Relaxed structures: P21/m HfSe3(101) on P63/m Si3N4(10-10)

2 cells of HfSe3(101) on 4 of Si3N4(10-10), with [010] along [1-210]; the film is strained by +2.0% and +0.9% in the plane and −0.7% along its normal. The learned potential PET-MAD placed the film on the substrate, for up to three pairs of terminations. DFT then relaxed up to 6 Å on each side of the interface, with the rest of the substrate held and the rest of the film rigid, and the same atoms of each slab alone.

The interface (20 Hf, 96 N, 60 Se and 72 Si atoms), relaxed in r2SCAN+rVV10:
248
Lattice="0 7.5971 0 -11.6109 0 0 0 0 56" pbc="T T F"
N -9.431 3.792 7.517
N -6.529 3.792 7.517
N -3.626 3.792 7.517
N -0.723 3.792 7.517
N -9.435 6.566 7.635
N -6.533 6.566 7.635
N -3.63 6.566 7.635
N -0.727 6.566 7.635
Si -10.887 7.366 7.697
Si -7.984 7.366 7.697
Si -5.082 7.366 7.697
Si -2.179 7.366 7.697
N -10.886 1.39 7.819
N -7.983 1.39 7.819
N -5.08 1.39 7.819
N -2.178 1.39 7.819
Si -9.434 2.332 8.223
Si -6.531 2.332 8.223
Si -3.629 2.332 8.223
Si -0.726 2.332 8.223
Si -9.433 5.009 8.591
Si -6.53 5.009 8.591
Si -3.628 5.009 8.591
Si -0.725 5.009 8.591
N -10.885 5.274 9.546
N -7.982 5.274 9.546
N -5.079 5.274 9.546
N -2.177 5.274 9.546
N -9.434 2.349 9.98
N -6.531 2.349 9.98
N -3.628 2.349 9.98
N -0.725 2.349 9.98
Si -10.885 2.409 10.922
Si -7.982 2.409 10.922
Si -5.079 2.409 10.922
Si -2.177 2.409 10.922
Si -10.887 5.399 11.283
Si -7.984 5.399 11.283
Si -5.081 5.399 11.283
Si -2.179 5.399 11.283
N -9.436 6.233 11.725
N -6.533 6.233 11.725
N -3.63 6.233 11.725
N -0.728 6.233 11.725
N -10.886 1.015 11.941
N -7.983 1.015 11.941
N -5.08 1.015 11.941
N -2.177 1.015 11.941
N -10.886 3.803 11.947
N -7.983 3.803 11.947
N -5.08 3.803 11.947
N -2.177 3.803 11.947
Si -9.434 0.215 12.434
Si -6.531 0.215 12.434
Si -3.628 0.215 12.434
Si -0.726 0.215 12.434
Si -10.885 3.583 13.669
Si -7.982 3.583 13.669
Si -5.08 3.583 13.669
Si -2.177 3.583 13.669
N -9.434 0 14.148
N -6.531 0 14.148
N -3.628 0 14.148
N -0.726 0 14.148
N -9.434 2.776 14.169
N -6.531 2.776 14.169
N -3.628 2.776 14.169
N -0.726 2.776 14.169
N -10.885 5.169 14.37
N -7.982 5.169 14.37
N -5.08 5.169 14.37
N -2.177 5.169 14.37
Si -9.434 6.005 14.819
Si -6.531 6.005 14.819
Si -3.628 6.005 14.819
Si -0.726 6.005 14.819
Si -9.434 1.377 15.192
Si -6.531 1.377 15.192
Si -3.628 1.377 15.192
Si -0.726 1.377 15.192
N -10.885 1.406 16.14
N -7.982 1.406 16.14
N -5.08 1.406 16.14
N -2.177 1.406 16.14
N -9.434 6.191 16.542
N -6.531 6.191 16.542
N -3.628 6.191 16.542
N -0.726 6.191 16.542
Si -10.885 6.22 17.491
Si -7.982 6.22 17.491
Si -5.08 6.22 17.491
Si -2.177 6.22 17.491
Si -10.885 1.592 17.863
Si -7.982 1.592 17.863
Si -5.08 1.592 17.863
Si -2.177 1.592 17.863
N -9.434 2.428 18.313
N -6.531 2.428 18.313
N -3.628 2.428 18.313
N -0.726 2.428 18.313
N -10.885 0 18.534
N -7.982 0 18.534
N -5.08 0 18.534
N -2.177 0 18.534
N -10.885 4.821 18.514
N -7.982 4.821 18.514
N -5.08 4.821 18.514
N -2.177 4.821 18.514
Si -9.434 4.014 19.013
Si -6.531 4.014 19.013
Si -3.628 4.014 19.013
Si -0.726 4.014 19.013
Si -10.885 7.382 20.249
Si -7.982 7.382 20.249
Si -5.08 7.382 20.249
Si -2.177 7.382 20.249
N -9.438 3.801 20.732
N -6.536 3.795 20.728
N -3.624 3.792 20.732
N -0.722 3.799 20.73
N -9.434 6.577 20.743
N -6.534 6.574 20.731
N -3.628 6.573 20.723
N -0.723 6.575 20.73
N -10.886 1.372 20.948
N -7.982 1.373 20.935
N -5.079 1.372 20.925
N -2.18 1.371 20.935
Si -9.429 2.204 21.397
Si -6.524 2.198 21.403
Si -3.634 2.195 21.411
Si -0.735 2.202 21.403
Si -9.434 5.184 21.778
Si -6.531 5.183 21.766
Si -3.628 5.187 21.761
Si -0.726 5.187 21.768
N -10.889 5.246 22.724
N -7.983 5.225 22.72
N -5.078 5.24 22.691
N -2.175 5.252 22.702
N -6.512 2.32 23.122
N -3.647 2.3 23.138
N -9.418 2.352 23.129
N -0.751 2.352 23.127
Si -5.085 2.403 24.125
Si -10.896 2.509 24.063
Si -7.945 2.471 24.088
Si -2.208 2.461 24.101
Si -5.079 5.319 24.436
Si -2.207 5.322 24.448
Si -10.909 5.266 24.481
Si -7.93 5.264 24.477
Si -9.408 0.174 24.949
N -10.869 0.951 24.931
N -9.423 6.127 24.916
N -6.519 6.183 24.881
N -3.641 6.199 24.873
N -0.737 6.204 24.914
N -7.966 0.964 25.014
N -2.214 0.982 25.105
N -5.081 3.774 25.108
N -2.24 3.789 25.12
N -5.104 0.983 25.2
N -7.876 3.745 25.165
N -10.92 3.753 25.151
Si -0.724 0.219 25.375
Si -6.554 0.129 25.594
Si -3.657 0.145 25.559
Se -0.85 1.341 27.627
Se -0.78 5.133 27.753
Se -6.969 7.415 27.832
Se -3.63 7.282 27.915
Se -3.738 3.436 28.041
Se -7.214 3.538 28.605
Hf -5.295 5.398 29.095
Hf -5.298 1.58 29.161
Se -10.949 1.488 29.436
Hf -1.447 3.43 29.647
Se -10.992 5.286 29.636
Hf -1.326 7.149 29.607
Se -2.96 1.471 30.707
Se -2.999 5.332 30.714
Se -6.264 3.484 30.799
Se -5.922 7.226 30.871
Se -9.305 1.476 32.063
Se -9.283 5.28 32.063
Se -0.669 3.403 32.336
Se -0.656 7.211 32.332
Hf -2.289 1.523 33.445
Se -4.267 3.391 33.393
Hf -2.289 5.321 33.445
Se -4.267 7.189 33.393
Hf -9.91 3.39 33.945
Hf -9.91 7.188 33.945
Se -7.93 1.533 33.984
Se -7.93 5.331 33.984
Se -11.519 1.506 35.061
Se -11.519 5.305 35.061
Se -2.928 3.442 35.336
Se -2.928 7.241 35.336
Se -6.167 1.473 36.423
Se -6.167 5.272 36.423
Se -9.173 3.408 36.698
Se -9.173 7.207 36.698
Hf -10.782 1.523 37.813
Se -1.15 3.391 37.761
Hf -10.782 5.321 37.813
Se -1.15 7.189 37.761
Hf -6.793 3.39 38.313
Hf -6.793 7.188 38.313
Se -4.813 1.533 38.352
Se -4.813 5.331 38.352
Se -8.401 1.506 39.429
Se -8.401 5.305 39.429
Se -11.421 3.442 39.704
Se -11.421 7.241 39.704
Se -3.05 1.473 40.792
Se -3.05 5.272 40.792
Se -6.055 3.408 41.066
Se -6.055 7.207 41.066
Se -9.643 3.391 42.13
Se -9.643 7.189 42.13
Hf -7.665 1.523 42.182
Hf -7.665 5.321 42.182
Se -1.695 1.533 42.72
Hf -3.675 3.39 42.681
Se -1.695 5.331 42.72
Hf -3.675 7.188 42.681
Se -5.281 1.501 43.813
Se -5.281 5.299 43.813
Se -8.284 3.427 44.053
Se -8.284 7.226 44.053
Se -11.409 1.506 45.201
Se -11.409 5.305 45.201
Se -2.94 3.403 45.388
Se -2.94 7.202 45.388
Hf -4.478 1.505 46.616
Se -6.463 3.4 46.633
Hf -4.478 5.303 46.616
Se -6.463 7.198 46.633
Hf -0.729 3.407 46.95
Hf -0.729 7.205 46.95
Se -10.332 1.508 47.299
Se -10.332 5.307 47.299
Se -2.105 1.504 48.215
Se -2.105 5.302 48.215
Se -5.034 3.406 48.506
Se -5.034 7.204 48.506

The strained slab of P21/m HfSe3(101) alone (20 Hf and 60 Se atoms), relaxed in r2SCAN+rVV10:
80
Lattice="0 7.5971 0 -11.6109 0 0 0 0 34.56" pbc="T T F"
Se -0.96 1.536 6.85
Se -0.961 5.334 6.85
Se -3.845 3.438 7.134
Se -3.845 7.237 7.134
Se -7.229 3.439 8.018
Se -7.23 7.237 8.019
Hf -5.228 1.539 8.402
Hf -5.228 5.338 8.402
Se -11.116 1.544 8.705
Hf -1.493 3.438 8.738
Se -11.116 5.343 8.705
Hf -1.493 7.237 8.738
Se -3.022 1.538 9.967
Se -3.022 5.337 9.967
Se -6.184 3.439 10.139
Se -6.183 7.237 10.14
Se -9.304 1.505 11.286
Se -9.304 5.304 11.286
Se -0.683 3.438 11.533
Se -0.683 7.237 11.533
Se -4.267 3.416 12.614
Se -4.267 7.214 12.614
Hf -2.288 1.548 12.666
Hf -2.288 5.346 12.666
Se -7.93 1.557 13.205
Hf -9.91 3.415 13.166
Se -7.93 5.356 13.205
Hf -9.91 7.213 13.166
Se -11.518 1.531 14.282
Se -11.518 5.33 14.282
Se -2.927 3.467 14.557
Se -2.927 7.266 14.557
Se -6.167 1.498 15.644
Se -6.167 5.296 15.644
Se -9.172 3.433 15.919
Se -9.172 7.232 15.919
Hf -10.782 1.548 17.034
Se -1.149 3.416 16.982
Hf -10.782 5.346 17.034
Se -1.149 7.214 16.982
Hf -6.792 3.415 17.534
Hf -6.792 7.213 17.534
Se -4.812 1.557 17.573
Se -4.812 5.356 17.573
Se -8.4 1.531 18.65
Se -8.4 5.33 18.65
Se -11.421 3.467 18.925
Se -11.421 7.266 18.925
Se -3.049 1.498 20.013
Se -3.049 5.296 20.013
Se -6.055 3.433 20.287
Se -6.055 7.232 20.287
Hf -7.664 1.548 21.403
Se -9.642 3.416 21.351
Hf -7.664 5.346 21.403
Se -9.642 7.214 21.351
Se -1.694 1.557 21.941
Hf -3.675 3.415 21.902
Se -1.694 5.356 21.941
Hf -3.675 7.213 21.902
Se -5.281 1.526 23.034
Se -5.281 5.324 23.034
Se -8.284 3.452 23.274
Se -8.284 7.251 23.274
Se -11.409 1.531 24.422
Se -11.409 5.33 24.422
Se -2.939 3.428 24.609
Se -2.939 7.226 24.609
Hf -4.478 1.53 25.837
Hf -4.478 5.328 25.837
Se -6.462 3.425 25.854
Se -6.462 7.223 25.854
Hf -0.728 3.431 26.171
Hf -0.728 7.23 26.171
Se -10.331 1.533 26.52
Se -10.331 5.332 26.52
Se -2.104 1.529 27.436
Se -2.104 5.327 27.436
Se -5.033 3.431 27.727
Se -5.033 7.229 27.727

The interface (20 Hf, 96 N, 60 Se and 72 Si atoms), relaxed in r2SCAN+rVV10:
248
Lattice="0 7.5971 0 -11.6109 0 0 0 0 60.48" pbc="T T F"
N -9.431 3.792 7.86
N -6.529 3.792 7.86
N -3.626 3.792 7.86
N -0.723 3.792 7.86
N -9.435 6.566 7.978
N -6.533 6.566 7.978
N -3.63 6.566 7.978
N -0.727 6.566 7.978
Si -10.887 7.366 8.039
Si -7.984 7.366 8.039
Si -5.082 7.366 8.039
Si -2.179 7.366 8.039
N -10.886 1.39 8.161
N -7.983 1.39 8.161
N -5.08 1.39 8.161
N -2.178 1.39 8.161
Si -9.434 2.332 8.566
Si -6.531 2.332 8.566
Si -3.629 2.332 8.566
Si -0.726 2.332 8.566
Si -9.433 5.009 8.933
Si -6.53 5.009 8.933
Si -3.628 5.009 8.933
Si -0.725 5.009 8.933
N -10.885 5.274 9.888
N -7.982 5.274 9.888
N -5.079 5.274 9.888
N -2.177 5.274 9.888
N -9.434 2.349 10.322
N -6.531 2.349 10.322
N -3.628 2.349 10.322
N -0.725 2.349 10.322
Si -10.885 2.409 11.265
Si -7.982 2.409 11.265
Si -5.079 2.409 11.265
Si -2.177 2.409 11.265
Si -10.887 5.399 11.625
Si -7.984 5.399 11.625
Si -5.081 5.399 11.625
Si -2.179 5.399 11.625
N -9.436 6.233 12.067
N -6.533 6.233 12.067
N -3.63 6.233 12.067
N -0.728 6.233 12.067
N -10.886 1.015 12.284
N -7.983 1.015 12.284
N -5.08 1.015 12.284
N -2.177 1.015 12.284
N -10.886 3.803 12.289
N -7.983 3.803 12.289
N -5.08 3.803 12.289
N -2.177 3.803 12.289
Si -9.434 0.215 12.776
Si -6.531 0.215 12.776
Si -3.628 0.215 12.776
Si -0.726 0.215 12.776
Si -10.885 3.583 14.012
Si -7.982 3.583 14.012
Si -5.08 3.583 14.012
Si -2.177 3.583 14.012
N -9.434 0 14.49
N -6.531 0 14.49
N -3.628 0 14.49
N -0.726 0 14.49
N -9.434 2.776 14.511
N -6.531 2.776 14.511
N -3.628 2.776 14.511
N -0.726 2.776 14.511
N -10.885 5.169 14.712
N -7.982 5.169 14.712
N -5.08 5.169 14.712
N -2.177 5.169 14.712
Si -9.434 6.005 15.161
Si -6.531 6.005 15.161
Si -3.628 6.005 15.161
Si -0.726 6.005 15.161
Si -9.434 1.377 15.534
Si -6.531 1.377 15.534
Si -3.628 1.377 15.534
Si -0.726 1.377 15.534
N -10.885 1.406 16.483
N -7.982 1.406 16.483
N -5.08 1.406 16.483
N -2.177 1.406 16.483
N -9.434 6.191 16.884
N -6.531 6.191 16.884
N -3.628 6.191 16.884
N -0.726 6.191 16.884
Si -10.885 6.22 17.833
Si -7.982 6.22 17.833
Si -5.08 6.22 17.833
Si -2.177 6.22 17.833
Si -10.885 1.592 18.206
Si -7.982 1.592 18.206
Si -5.08 1.592 18.206
Si -2.177 1.592 18.206
N -9.434 2.428 18.655
N -6.531 2.428 18.655
N -3.628 2.428 18.655
N -0.726 2.428 18.655
N -10.885 0 18.877
N -7.982 0 18.877
N -5.08 0 18.877
N -2.177 0 18.877
N -10.885 4.821 18.856
N -7.982 4.821 18.856
N -5.08 4.821 18.856
N -2.177 4.821 18.856
Si -9.434 4.014 19.355
Si -6.531 4.014 19.355
Si -3.628 4.014 19.355
Si -0.726 4.014 19.355
Si -10.885 7.382 20.591
Si -7.982 7.382 20.591
Si -5.08 7.382 20.591
Si -2.177 7.382 20.591
N -9.437 3.803 21.054
N -6.53 3.809 21.064
N -3.628 3.786 21.074
N -0.73 3.756 21.115
N -9.432 6.574 21.063
N -6.531 6.577 21.075
N -3.63 6.571 21.06
N -0.728 6.57 21.057
N -10.889 1.356 21.309
N -7.985 1.375 21.3
N -5.079 1.368 21.294
N -2.182 1.353 21.323
Si -9.44 2.22 21.741
Si -6.526 2.22 21.743
Si -0.728 2.147 21.798
Si -3.637 2.199 21.771
Si -9.428 5.184 22.101
Si -6.533 5.189 22.12
Si -3.641 5.184 22.096
Si -0.725 5.188 22.094
N -2.186 5.247 23.016
N -10.886 5.258 23.013
N -7.987 5.238 23.054
N -5.074 5.253 23.051
N -9.468 2.476 23.436
N -6.505 2.458 23.448
N -3.642 2.33 23.507
N -0.732 2.045 23.639
Si -7.989 2.516 24.366
Si -5.111 2.522 24.471
Si -10.805 2.578 24.532
Si -2.247 2.586 24.533
Si -8.013 5.3 24.815
Si -5.073 5.307 24.81
Si -10.907 5.403 24.758
Si -2.148 5.406 24.755
Si -0.703 0.48 25.015
N -0.73 6.404 25.03
N -7.984 0.969 25.097
N -9.456 6.221 25.221
N -6.527 6.152 25.241
N -3.624 6.255 25.206
Si -3.672 0.267 25.517
N -5.162 1.018 25.494
N -10.804 1.085 25.5
N -2.228 1.097 25.519
N -8.082 3.765 25.473
N -4.917 3.805 25.5
N -11.049 3.911 25.463
N -2.07 3.921 25.469
Si -9.356 0.214 25.778
Si -6.644 0.162 25.774
Se -6.8 3.695 27.664
Se -7.937 7.574 27.752
Se -5.158 7.482 29.304
Se -5.101 3.694 29.395
Hf -7.005 1.79 29.74
Hf -7.003 5.627 29.734
Se -8.709 3.695 30.573
Se -8.664 7.489 30.762
Se -3.276 3.679 31.925
Se -3.293 7.478 31.877
Se -6.22 1.791 32.302
Se -6.223 5.59 32.299
Se -9.843 1.801 33.312
Hf -7.86 3.696 33.339
Se -9.844 5.569 33.313
Hf -7.868 7.495 33.383
Hf -3.845 1.773 33.819
Se -1.872 3.685 33.825
Hf -3.846 5.588 33.818
Se -1.889 7.481 33.825
Se -5.457 3.676 34.96
Se -5.457 7.474 34.96
Se -8.477 1.813 35.235
Se -8.477 5.612 35.235
Se -0.105 3.642 36.323
Se -0.105 7.441 36.323
Se -3.111 1.779 36.597
Se -3.111 5.578 36.597
Se -6.698 1.762 37.66
Hf -4.72 3.692 37.713
Se -6.698 5.56 37.66
Hf -4.72 7.49 37.713
Hf -0.731 1.76 38.212
Hf -0.731 5.559 38.212
Se -10.361 3.702 38.251
Se -10.361 7.5 38.251
Se -2.339 3.676 39.328
Se -2.339 7.474 39.328
Se -5.359 1.813 39.603
Se -5.359 5.612 39.603
Se -8.598 3.642 40.691
Se -8.598 7.441 40.691
Se -11.604 1.779 40.965
Se -11.604 5.578 40.965
Se -3.581 1.762 42.029
Se -3.581 5.56 42.029
Hf -1.603 3.692 42.081
Hf -1.603 7.49 42.081
Hf -9.224 1.76 42.581
Se -7.244 3.702 42.62
Hf -9.224 5.559 42.581
Se -7.244 7.5 42.62
Se -10.832 3.676 43.697
Se -10.832 7.474 43.697
Se -2.242 1.813 43.972
Se -2.242 5.612 43.972
Se -5.481 3.642 45.059
Se -5.481 7.441 45.059
Se -8.486 1.779 45.334
Se -8.486 5.578 45.334
Se -0.466 1.778 46.485
Hf -10.087 3.677 46.452
Se -0.466 5.577 46.485
Hf -10.087 7.475 46.452
Hf -6.067 1.757 46.942
Hf -6.067 5.556 46.942
Se -4.094 3.664 46.959
Se -4.094 7.463 46.959
Se -7.714 3.664 48.019
Se -7.714 7.462 48.019
Se -10.65 1.774 48.351
Se -10.65 5.573 48.351
Se -5.239 1.762 49.65
Se -5.239 5.56 49.65
Hf -6.862 3.663 50.584
Hf -6.862 7.461 50.584
Se -8.812 1.77 50.99
Se -8.812 5.569 50.99
Se -7.08 1.755 52.597
Se -7.08 5.553 52.597

The strained slab of P21/m HfSe3(101) alone (20 Hf and 60 Se atoms), relaxed in r2SCAN+rVV10:
80
Lattice="0 7.5971 0 -11.6109 0 0 0 0 38.4" pbc="T T F"
Se -6.92 7.491 6.75
Se -6.922 3.692 6.75
Se -5.171 3.696 8.339
Se -5.17 7.495 8.341
Hf -7.111 1.794 8.774
Hf -7.111 5.593 8.774
Se -8.738 3.695 9.706
Se -8.739 7.493 9.706
Se -3.337 3.68 10.992
Se -3.336 7.478 10.992
Se -6.243 1.796 11.329
Se -6.243 5.594 11.329
Se -9.86 1.79 12.362
Hf -7.894 3.7 12.4
Se -9.86 5.589 12.362
Hf -7.894 7.498 12.399
Se -1.886 3.693 12.848
Se -1.886 7.492 12.849
Hf -3.878 1.786 12.898
Hf -3.878 5.584 12.898
Se -5.479 3.681 14.013
Se -5.479 7.479 14.013
Se -8.499 1.818 14.287
Se -8.499 5.617 14.287
Se -0.128 3.647 15.375
Se -0.128 7.446 15.375
Se -3.133 1.784 15.65
Se -3.133 5.583 15.65
Se -6.721 1.767 16.713
Se -6.721 5.565 16.713
Hf -4.742 3.697 16.765
Hf -4.742 7.496 16.765
Hf -0.753 1.766 17.265
Se -10.384 3.707 17.304
Hf -0.753 5.564 17.265
Se -10.384 7.505 17.304
Se -2.361 3.681 18.381
Se -2.361 7.479 18.381
Se -5.381 1.818 18.656
Se -5.381 5.617 18.656
Se -8.621 3.647 19.744
Se -8.621 7.446 19.744
Se -0.015 1.784 20.018
Se -0.015 5.583 20.018
Se -3.603 1.767 21.081
Hf -1.625 3.697 21.134
Se -3.603 5.565 21.081
Hf -1.625 7.496 21.134
Hf -9.246 1.766 21.633
Hf -9.246 5.564 21.633
Se -7.266 3.707 21.672
Se -7.266 7.505 21.672
Se -10.854 3.681 22.749
Se -10.854 7.479 22.749
Se -2.264 1.818 23.024
Se -2.264 5.617 23.024
Se -5.503 3.647 24.112
Se -5.503 7.446 24.112
Se -8.509 1.784 24.386
Se -8.509 5.583 24.386
Se -0.489 1.783 25.538
Hf -10.11 3.682 25.504
Se -0.489 5.582 25.538
Hf -10.11 7.48 25.504
Hf -6.09 1.762 25.994
Se -4.116 3.669 26.011
Hf -6.09 5.561 25.994
Se -4.116 7.468 26.011
Se -7.737 3.669 27.071
Se -7.737 7.467 27.071
Se -10.672 1.779 27.404
Se -10.672 5.578 27.404
Se -5.261 1.767 28.703
Se -5.261 5.566 28.703
Hf -6.884 3.668 29.637
Hf -6.884 7.466 29.637
Se -8.834 1.775 30.043
Se -8.834 5.574 30.043
Se -7.102 1.76 31.65
Se -7.102 5.559 31.65
